Relaxed crystal structures

V4AlSiC2 (P-6m2), relaxed in r2SCAN:
{"group": "P-6m2", "cell": {"a": 2.914, "c": 12.525}, "sites": [["V", "2g", 0, 0, 0.3482], ["V", "2h", "1/3", "2/3", 0.1707], ["Al", "1a", 0, 0, 0], ["Si", "1d", "1/3", "2/3", 0.5], ["C", "2i", "2/3", "1/3", 0.258]]}

Zr3AlC (Cmcm), relaxed in r2SCAN:
{"group": "Cmcm", "cell": {"a": 3.409, "b": 11.671, "c": 9.15}, "sites": [["Zr", "4c", 0, 0.0439, 0.25], ["Zr", "8f", 0, 0.3722, 0.0419], ["Al", "4c", 0, 0.7491, 0.25], ["C", "4a", 0, 0, 0]]}

Hf3Al4C6 (R-3m), relaxed in r2SCAN:
{"group": "R-3m", "cell": {"a": 3.312, "c": 48.865}, "sites": [["Hf", "3a", 0, 0, 0], ["Hf", "6c", 0, 0, 0.3879], ["Al", "6c", 0, 0, 0.1478], ["Al", "6c", 0, 0, 0.2319], ["C", "6c", 0, 0, 0.0827], ["C", "6c", 0, 0, 0.1923], ["C", "6c", 0, 0, 0.3059]]}

TiCr2AlC2 (P63/mmc), relaxed in r2SCAN:
{"group": "P6_3/mmc", "cell": {"a": 2.937, "c": 17.887}, "sites": [["Ti", "2a", 0, 0, 0], ["Cr", "4f", "1/3", "2/3", 0.1316], ["Al", "2b", 0, 0, 0.25], ["C", "4f", "1/3", "2/3", 0.5737]]}

Zr3AlC2 (P63/mmc), relaxed in r2SCAN:
{"group": "P6_3/mmc", "cell": {"a": 3.335, "c": 19.938}, "sites": [["Zr", "2a", 0, 0, 0], ["Zr", "4f", "1/3", "2/3", 0.1304], ["Al", "2b", 0, 0, 0.25], ["C", "4f", "1/3", "2/3", 0.5709]]}

Zr3AlC (P4/mbm), relaxed in r2SCAN:
{"group": "P4/mbm", "cell": {"a": 6.333, "c": 4.58}, "sites": [["Zr", "2a", 0, 0, 0], ["Zr", "4h", 0.2126, 0.7126, 0.5], ["Al", "2d", 0, 0.5, 0], ["C", "2b", 0, 0, 0.5]]}
